Relaxed structures from a DFT study of Fe on Al's site at the superlattice intrinsic stacking fault on (111) in Al3Sc (Pm-3m)

They can include metastable forms and reference structures, such as a clean host or a free molecule. Learned potentials proposed many of the starting structures, and made any amorphous part.

A guest at one site (Al89FeSc30, net moment 2.3 μB), relaxed in r2SCAN:
120
Lattice="8.6692 -5.0052 0 0 10.0104 0 -2.8897 -1.6684 23.5511" pbc="T T T"
Sc 5.775 -3.332 1.207
Al 1.452 -0.824 1.196
Al 4.327 -0.827 1.2
Al 7.227 -0.829 1.211
Al -0.001 1.675 1.206
Sc 2.89 1.675 1.203
Al 5.775 1.679 1.201
Al 1.444 4.178 1.205
Al 4.335 4.169 1.196
Al 7.227 4.181 1.207
Sc -0.002 6.683 1.207
Al 2.887 6.675 1.209
Al 7.225 -4.166 3.57
Sc 2.889 -1.661 3.564
Al 5.779 -1.66 3.569
Al 1.444 0.84 3.566
Al 4.335 0.84 3.567
Al 7.224 0.84 3.568
Sc 0 3.343 3.569
Al 2.89 3.345 3.567
Sc 5.778 3.343 3.564
Al 1.446 5.845 3.57
Al 4.332 5.843 3.566
Al 0 8.353 3.566
Al 4.334 -2.496 5.931
Al 7.228 -2.495 5.931
Sc 0.001 0.006 5.944
Al 2.891 0.005 5.929
Sc 5.781 0.006 5.945
Al 1.445 2.51 5.931
Al 4.339 2.51 5.929
Al 7.224 2.51 5.931
Al 0.002 5.009 5.932
Sc 2.891 5.011 5.945
Al 5.781 5.008 5.931
Al 1.448 7.515 5.929
Sc 5.784 -3.33 8.293
Al 1.456 -0.832 8.287
Al 4.331 -0.833 8.289
Al 7.236 -0.831 8.288
Al 0.004 1.683 8.287
Sc 2.895 1.675 8.293
Al 5.784 1.683 8.287
Al 1.441 4.173 8.289
Al 4.347 4.173 8.286
Al 7.221 4.173 8.289
Sc 0.005 6.68 8.293
Al 2.895 6.688 8.287
Al 7.3 -4.208 10.632
Al 5.783 -1.58 10.632
Al 1.38 0.798 10.634
Al 4.41 0.798 10.633
Al 7.158 0.799 10.634
Al 2.893 3.423 10.634
Al 1.52 5.803 10.633
Al 4.267 5.803 10.633
Al 0.004 8.428 10.633
Sc 2.895 -1.663 10.653
Sc 0.005 3.342 10.655
Sc 5.785 3.342 10.654
Al 2.895 -3.414 12.985
Sc 5.784 -3.335 12.957
Al -1.369 -0.791 12.983
Al 1.381 -0.791 12.985
Al 4.408 -0.791 12.985
Al 0.006 1.589 12.984
Al 5.783 1.59 12.986
Sc 2.894 1.671 12.964
Al -1.511 4.216 12.983
Al 1.52 4.217 12.985
Al 4.269 4.214 12.983
Sc 0.005 6.677 12.964
Al 4.347 -4.165 15.325
Al 0.008 -1.679 15.335
Sc 2.893 -1.668 15.327
Al 5.784 -1.676 15.328
Al -1.45 0.841 15.323
Al 1.462 0.839 15.332
Al 4.323 0.836 15.339
Sc 0.007 3.339 15.322
Al 2.895 3.335 15.327
Sc 5.784 3.334 15.323
Al -1.436 5.842 15.324
Al 1.441 5.853 15.339
Sc -0.005 0.009 17.648
Al 5.787 -5.002 17.688
Al 4.351 -2.507 17.675
Sc 5.783 -0.001 17.67
Al -1.439 2.503 17.689
Al 1.453 2.5 17.685
Al 4.332 2.496 17.678
Al 0.009 5.02 17.677
Sc 2.898 5.011 17.67
Al -1.433 7.511 17.685
Al 1.46 -2.45 17.757
Al 2.857 -0.031 17.756
Al 2.854 -3.252 20.029
Sc 5.782 -3.332 20.042
Al -1.348 -0.822 20.049
Fe 1.448 -0.831 20.038
Al 4.246 -0.836 20.029
Al 0.043 1.588 20.047
Sc 2.907 1.698 20.042
Al 5.783 1.67 20.038
Al -1.453 4.162 20.038
Al 1.449 4.176 20.039
Al 4.344 4.192 20.038
Sc -0.011 6.653 20.043
Al 0.037 -1.627 22.323
Al 1.433 0.79 22.323
Al 4.332 -4.163 22.391
Sc 2.899 -1.667 22.417
Al 5.777 -1.659 22.391
Al -1.454 0.847 22.404
Al 4.332 0.84 22.393
Sc -0.002 3.34 22.394
Al 2.887 3.335 22.401
Sc 5.782 3.347 22.393
Al 1.445 5.849 22.394
Al -1.439 5.853 22.402

A guest at one site (Al89FeSc30, net moment 2.1 μB), relaxed in r2SCAN:
120
Lattice="8.6692 -5.0052 0 0 10.0104 0 -2.8897 -1.6684 23.5511" pbc="T T T"
Sc 5.779 -3.331 1.211
Al 1.443 -0.827 1.212
Al 4.334 -0.828 1.211
Al 7.223 -0.827 1.213
Al -0.001 1.674 1.213
Sc 2.888 1.674 1.212
Al 5.778 1.674 1.213
Al 1.444 4.178 1.212
Al 4.333 4.177 1.212
Al 7.224 4.178 1.211
Sc -0.001 6.68 1.212
Al 2.889 6.68 1.211
Al 7.225 -4.166 3.577
Sc 2.889 -1.662 3.572
Al 5.779 -1.661 3.576
Al 1.444 0.84 3.577
Al 4.335 0.84 3.576
Al 7.224 0.84 3.576
Sc 0 3.343 3.574
Al 2.889 3.344 3.577
Sc 5.779 3.342 3.574
Al 1.445 5.846 3.577
Al 4.334 5.845 3.575
Al 0 8.35 3.577
Al 4.335 -2.496 5.936
Al 7.229 -2.495 5.939
Al 2.89 0.004 5.94
Al 1.443 2.509 5.942
Al 4.338 2.51 5.941
Al 7.224 2.512 5.942
Al 0.001 5.01 5.942
Al 5.781 5.007 5.94
Al 1.449 7.517 5.939
Sc -0.001 0.007 5.957
Sc 5.781 0.007 5.95
Sc 2.889 5.01 5.951
Sc 5.781 -3.328 8.294
Al 1.444 -0.824 8.302
Al 4.334 -0.831 8.291
Al 7.235 -0.829 8.301
Al 0.004 1.672 8.316
Sc 2.892 1.671 8.307
Al 5.786 1.686 8.304
Al 1.44 4.17 8.307
Al 4.344 4.173 8.301
Al 7.231 4.178 8.319
Sc 0.009 6.685 8.306
Al 2.895 6.685 8.289
Al 7.296 -4.205 10.631
Sc 2.894 -1.663 10.635
Al 5.775 -1.584 10.642
Al 4.41 0.799 10.632
Al 7.153 0.799 10.632
Al 2.891 3.427 10.632
Al 1.519 5.801 10.631
Al 4.267 5.811 10.643
Al 1.393 0.762 10.696
Sc 0 3.334 10.682
Sc 5.79 3.35 10.683
Al 0.042 8.435 10.696
Sc -0.017 6.651 12.95
Al 2.855 -3.335 12.979
Sc 5.808 -3.348 12.953
Al -1.254 -0.79 12.974
Fe 1.468 -0.842 12.971
Al 4.319 -0.797 12.978
Al 0.062 1.491 12.975
Al 5.772 1.575 12.98
Sc 2.905 1.701 12.951
Al -1.541 4.207 12.979
Al 1.526 4.232 12.979
Al 4.26 4.245 12.979
Al 0.043 -1.635 15.245
Al 1.441 0.786 15.243
Al 4.341 -4.16 15.307
Sc 2.899 -1.67 15.337
Al 5.776 -1.673 15.31
Al -1.446 0.839 15.32
Al 4.326 0.845 15.319
Sc -0.004 3.331 15.29
Al 2.886 3.328 15.322
Sc 5.786 3.348 15.29
Al 1.434 5.846 15.318
Al -1.435 5.853 15.319
Al 5.782 -4.998 17.669
Al 1.435 -2.498 17.668
Al 4.342 -2.501 17.678
Sc 0.002 0.005 17.66
Al 2.886 0.015 17.668
Sc 5.778 0.008 17.659
Al -1.445 2.505 17.67
Al 1.448 2.499 17.658
Al 4.337 2.512 17.669
Al -0.002 5.006 17.669
Sc 2.888 5.011 17.658
Al -1.436 7.516 17.658
Al 2.889 -3.332 20.033
Sc 5.78 -3.33 20.041
Al -1.445 -0.828 20.032
Al 1.443 -0.827 20.033
Al 4.335 -0.826 20.034
Al 0 1.675 20.031
Sc 2.889 1.676 20.034
Al 5.78 1.677 20.03
Al -1.446 4.179 20.032
Al 1.443 4.176 20.03
Al 4.334 4.179 20.033
Sc -0.001 6.681 20.034
Al 4.334 -4.164 22.4
Al 0 -1.661 22.397
Sc 2.89 -1.662 22.399
Al 5.78 -1.66 22.398
Al -1.444 0.841 22.398
Al 1.444 0.841 22.398
Al 4.335 0.841 22.396
Sc 0 3.344 22.397
Al 2.889 3.343 22.397
Sc 5.779 3.344 22.397
Al -1.445 5.847 22.398
Al 1.445 5.846 22.396

A guest at one site (Al89FeSc30, net moment 2.3 μB), relaxed in r2SCAN:
120
Lattice="8.6692 -5.0052 0 0 10.0104 0 -2.8897 -1.6684 23.5511" pbc="T T T"
Sc 5.78 -3.332 1.211
Al 1.446 -0.828 1.209
Al 4.335 -0.829 1.208
Al 7.226 -0.829 1.209
Al 0.001 1.672 1.21
Sc 2.891 1.674 1.212
Al 5.781 1.673 1.208
Al 1.446 4.176 1.21
Al 4.336 4.177 1.209
Al 7.226 4.176 1.208
Sc 0 6.679 1.212
Al 2.891 6.679 1.211
Al 7.228 -4.168 3.574
Sc 2.891 -1.663 3.571
Al 5.782 -1.661 3.574
Al 1.446 0.839 3.573
Al 4.338 0.838 3.575
Al 7.226 0.839 3.574
Sc 0.002 3.342 3.571
Al 2.891 3.344 3.574
Sc 5.781 3.341 3.57
Al 1.448 5.844 3.575
Al 4.336 5.844 3.573
Al 0.002 8.348 3.574
Al 4.334 -2.495 5.937
Al 7.23 -2.496 5.936
Sc 0.002 0.004 5.949
Al 2.893 0.001 5.938
Sc 5.783 0.005 5.95
Al 1.446 2.509 5.938
Al 4.341 2.509 5.938
Al 7.225 2.509 5.937
Al 0.004 5.008 5.937
Sc 2.894 5.011 5.949
Al 5.783 5.007 5.938
Al 1.45 7.514 5.936
Sc 5.786 -3.329 8.3
Al 1.457 -0.834 8.294
Al 4.335 -0.831 8.299
Al 7.237 -0.832 8.294
Al 0.006 1.68 8.29
Sc 2.896 1.674 8.307
Al 5.786 1.68 8.297
Al 1.444 4.174 8.293
Al 4.348 4.174 8.295
Al 7.221 4.171 8.298
Sc 0.006 6.678 8.299
Al 2.896 6.689 8.295
Al 7.299 -4.212 10.638
Al 5.784 -1.577 10.649
Al 1.371 0.794 10.634
Al 4.42 0.793 10.643
Al 7.154 0.796 10.65
Al 2.893 3.432 10.633
Al 1.523 5.805 10.637
Al 4.27 5.806 10.64
Al 0.002 8.425 10.639
Sc 2.9 -1.658 10.664
Sc 0.008 3.339 10.651
Sc 5.782 3.336 10.665
Sc 2.89 1.673 12.932
Al 2.895 -3.417 12.979
Sc 5.786 -3.33 12.962
Al -1.367 -0.79 12.979
Al 1.379 -0.786 12.985
Al 4.396 -0.758 13.044
Al 0.009 1.592 12.99
Al 5.75 1.584 13.044
Al -1.499 4.208 12.974
Al 1.519 4.21 12.989
Al 4.265 4.215 12.985
Sc 0.001 6.673 12.962
Al 4.345 -4.163 15.321
Al 0.001 -1.675 15.324
Sc 2.877 -1.691 15.312
Al 5.743 -1.589 15.313
Al 1.547 0.848 15.328
Fe 4.335 0.837 15.298
Al -1.442 0.856 15.323
Al 2.932 3.249 15.33
Sc 0 3.34 15.316
Sc 5.795 3.364 15.311
Al -1.528 5.837 15.31
Al 1.43 5.831 15.324
Al 2.929 0.041 17.598
Al 4.324 2.456 17.6
Al 5.778 -5.006 17.679
Al 1.449 -2.493 17.679
Al 4.337 -2.496 17.671
Sc 0.005 0.01 17.659
Sc 5.789 0 17.685
Al -1.449 2.509 17.671
Al 1.439 2.512 17.68
Al -0.003 5.014 17.67
Sc 2.888 5.005 17.658
Al -1.445 7.51 17.671
Al 2.89 -3.338 20.035
Sc 5.778 -3.333 20.038
Al -1.439 -0.825 20.035
Al 1.453 -0.825 20.022
Al 4.33 -0.828 20.029
Al 0.002 1.673 20.033
Sc 2.893 1.674 20.03
Al 5.777 1.677 20.028
Al -1.442 4.176 20.038
Al 1.447 4.177 20.034
Al 4.336 4.169 20.022
Sc 0.001 6.683 20.037
Al 4.334 -4.167 22.396
Al 0.002 -1.659 22.394
Sc 2.891 -1.662 22.394
Al 5.78 -1.662 22.396
Al -1.443 0.84 22.397
Al 1.447 0.84 22.395
Al 4.335 0.841 22.394
Sc 0.002 3.343 22.399
Al 2.891 3.343 22.394
Sc 5.78 3.343 22.394
Al -1.444 5.846 22.397
Al 1.447 5.845 22.397

A guest at one site (Al89FeSc30, net moment 2.2 μB), relaxed in r2SCAN:
120
Lattice="8.6692 -5.0052 0 0 10.0104 0 -2.8897 -1.6684 23.5511" pbc="T T T"
Sc 5.778 -3.331 1.206
Al 1.445 -0.827 1.208
Al 4.333 -0.83 1.204
Al 7.223 -0.828 1.208
Al 0 1.677 1.205
Sc 2.889 1.675 1.206
Al 5.779 1.674 1.206
Al 1.444 4.178 1.205
Al 4.333 4.178 1.205
Al 7.225 4.178 1.206
Sc -0.001 6.68 1.211
Al 2.89 6.679 1.206
Al 7.227 -4.166 3.57
Sc 2.89 -1.663 3.569
Al 5.78 -1.661 3.571
Al 1.445 0.84 3.569
Al 4.337 0.838 3.57
Al 7.224 0.839 3.571
Sc 0.001 3.343 3.57
Al 2.89 3.345 3.569
Sc 5.78 3.342 3.568
Al 1.448 5.844 3.571
Al 4.334 5.845 3.569
Al 0.001 8.35 3.572
Al 4.335 -2.496 5.933
Al 7.229 -2.495 5.933
Sc 0.002 0.006 5.946
Al 2.893 0.003 5.934
Sc 5.782 0.005 5.946
Al 1.445 2.509 5.934
Al 4.34 2.51 5.932
Al 7.225 2.51 5.934
Al 0.002 5.009 5.934
Sc 2.892 5.01 5.946
Al 5.782 5.007 5.933
Al 1.45 7.515 5.933
Sc 5.785 -3.331 8.296
Al 1.457 -0.831 8.29
Al 4.332 -0.832 8.293
Al 7.237 -0.833 8.292
Al 0.006 1.681 8.292
Sc 2.896 1.675 8.295
Al 5.784 1.682 8.29
Al 1.443 4.172 8.295
Al 4.347 4.173 8.29
Al 7.222 4.172 8.292
Sc 0.006 6.68 8.297
Al 2.896 6.686 8.29
Al 7.3 -4.208 10.636
Al 5.784 -1.582 10.636
Al 1.38 0.797 10.641
Al 4.409 0.798 10.638
Al 7.157 0.797 10.637
Al 2.895 3.423 10.64
Al 1.522 5.801 10.636
Al 4.27 5.802 10.636
Al 0.006 8.429 10.635
Sc 2.895 -1.664 10.656
Sc 0.006 3.341 10.665
Sc 5.786 3.341 10.655
Al 2.899 -3.415 12.98
Sc 5.787 -3.337 12.963
Al -1.369 -0.794 12.979
Al 1.38 -0.784 12.994
Al 4.41 -0.792 12.985
Al 0.011 1.579 12.993
Al 5.786 1.59 12.985
Sc 2.894 1.67 12.969
Al -1.516 4.219 12.983
Al 1.531 4.214 12.991
Al 4.264 4.212 12.994
Sc 0.008 6.674 12.962
Al 4.34 -4.172 15.319
Al 0.007 -1.665 15.321
Sc 2.895 -1.664 15.32
Al 5.786 -1.677 15.334
Al -1.443 0.84 15.33
Al 4.343 0.832 15.32
Sc -0.004 3.342 15.293
Sc 5.78 3.334 15.32
Al -1.43 5.845 15.331
Al 1.444 5.84 15.329
Al 1.467 0.892 15.399
Al 2.854 3.294 15.402
Al 5.783 -4.997 17.677
Al 1.444 -2.501 17.677
Al 4.348 -2.486 17.678
Sc -0.011 -0.019 17.664
Sc 5.781 0.005 17.666
Al 2.854 0.087 17.67
Al -1.352 2.513 17.687
Fe 1.443 2.509 17.681
Al 4.245 2.498 17.669
Al 0.042 4.928 17.686
Sc 2.906 5.032 17.664
Al -1.448 7.496 17.678
Al 2.886 -3.343 20.038
Sc 5.781 -3.326 20.037
Al -1.437 -0.819 20.038
Al 1.443 -0.824 20.03
Al 4.332 -0.827 20.029
Al 0.037 1.711 19.958
Al 5.778 1.676 20.028
Al 1.432 4.126 19.958
Al -1.455 4.183 20.04
Al 4.33 4.177 20.03
Sc -0.003 6.677 20.037
Sc 2.9 1.669 20.059
Al 4.338 -4.161 22.398
Al -0.001 -1.665 22.397
Sc 2.887 -1.663 22.393
Al 5.779 -1.661 22.395
Al -1.437 0.844 22.384
Al 1.438 0.842 22.39
Al 4.338 0.84 22.401
Sc 0 3.344 22.391
Al 2.886 3.349 22.388
Sc 5.78 3.348 22.393
Al -1.445 5.847 22.396
Al 1.446 5.838 22.384

A guest at one site (Al89FeSc30, net moment 2.3 μB), relaxed in r2SCAN:
120
Lattice="8.6692 -5.0052 0 0 10.0104 0 -2.8897 -1.6684 23.5511" pbc="T T T"
Al 5.817 1.709 1.134
Al 7.212 4.126 1.131
Sc 5.777 -3.333 1.207
Al 1.441 -0.829 1.204
Al 4.34 -0.82 1.211
Al 7.224 -0.825 1.204
Al -0.004 1.665 1.212
Sc 2.891 1.678 1.207
Al 1.442 4.178 1.2
Al 4.324 4.183 1.215
Sc 0.01 6.673 1.23
Al 2.888 6.682 1.202
Al 7.227 -4.174 3.558
Sc 2.889 -1.658 3.564
Al 5.778 -1.663 3.57
Al 1.447 0.843 3.569
Al 4.344 0.843 3.558
Al 7.217 0.841 3.562
Sc -0.003 3.342 3.564
Al 2.89 3.346 3.568
Sc 5.78 3.344 3.561
Al 1.45 5.843 3.573
Al 4.334 5.846 3.567
Al -0.004 8.356 3.562
Al 4.333 -2.494 5.93
Al 7.226 -2.496 5.926
Sc -0.001 0.007 5.94
Al 2.891 0.007 5.927
Sc 5.78 0.007 5.94
Al 1.444 2.51 5.93
Al 4.338 2.511 5.926
Al 7.222 2.511 5.927
Al 0.001 5.01 5.928
Sc 2.891 5.012 5.945
Al 5.781 5.009 5.928
Al 1.449 7.517 5.928
Sc 5.783 -3.329 8.292
Al 1.456 -0.831 8.284
Al 4.33 -0.832 8.287
Al 7.236 -0.831 8.284
Al 0.004 1.683 8.284
Sc 2.894 1.676 8.293
Al 5.784 1.684 8.284
Al 1.44 4.173 8.288
Al 4.346 4.174 8.285
Al 7.219 4.173 8.286
Sc 0.005 6.681 8.292
Al 2.894 6.689 8.285
Al 7.299 -4.208 10.629
Al 5.783 -1.581 10.63
Al 1.378 0.799 10.632
Al 4.409 0.798 10.631
Al 7.157 0.798 10.631
Al 2.893 3.424 10.631
Al 1.519 5.804 10.63
Al 4.267 5.804 10.631
Al 0.003 8.429 10.63
Sc 2.894 -1.663 10.651
Sc 0.004 3.343 10.652
Sc 5.784 3.341 10.652
Al 2.894 -3.414 12.982
Sc 5.783 -3.334 12.959
Al -1.371 -0.791 12.982
Al 1.378 -0.791 12.983
Al 4.408 -0.791 12.982
Al 0.004 1.589 12.981
Al 5.783 1.59 12.983
Sc 2.893 1.671 12.96
Al -1.513 4.216 12.981
Al 1.52 4.216 12.98
Al 4.268 4.216 12.983
Sc 0.003 6.676 12.959
Al 4.347 -4.162 15.327
Al 0.002 -1.677 15.33
Sc 2.894 -1.667 15.325
Al 5.782 -1.675 15.329
Al -1.449 0.839 15.327
Al 1.456 0.84 15.326
Al 4.331 0.84 15.33
Sc 0.002 3.338 15.317
Al 2.893 3.33 15.328
Sc 5.783 3.337 15.324
Al -1.434 5.846 15.327
Al 1.441 5.846 15.327
Al 5.786 -4.996 17.681
Al 1.444 -2.505 17.682
Al 4.34 -2.493 17.693
Sc 0.006 -0.001 17.671
Al 2.898 0 17.69
Sc 5.783 0.003 17.675
Al -1.443 2.503 17.683
Al 1.449 2.506 17.678
Al 4.344 2.503 17.69
Al 0.005 5.01 17.683
Sc 2.898 5.009 17.671
Al -1.446 7.506 17.694
Al 2.899 -3.326 20.037
Sc 5.786 -3.33 20.047
Al -1.445 -0.838 20.038
Al 1.451 -0.828 20.045
Al 0.007 1.668 20.048
Sc 2.884 1.678 20.025
Al -1.433 4.17 20.035
Al 1.453 4.174 20.049
Al 4.338 4.172 20.045
Sc 0.003 6.673 20.047
Al 4.352 -0.779 20.118
Al 5.746 1.636 20.116
Al 4.338 -4.166 22.402
Al 0.002 -1.663 22.4
Sc 2.879 -1.687 22.4
Al 5.743 -1.582 22.391
Al 1.54 0.847 22.411
Fe 4.337 0.838 22.4
Al -1.434 0.854 22.4
Sc 0.003 3.342 22.399
Al 2.931 3.261 22.41
Sc 5.796 3.366 22.399
Al -1.535 5.837 22.391
Al 1.439 5.83 22.4
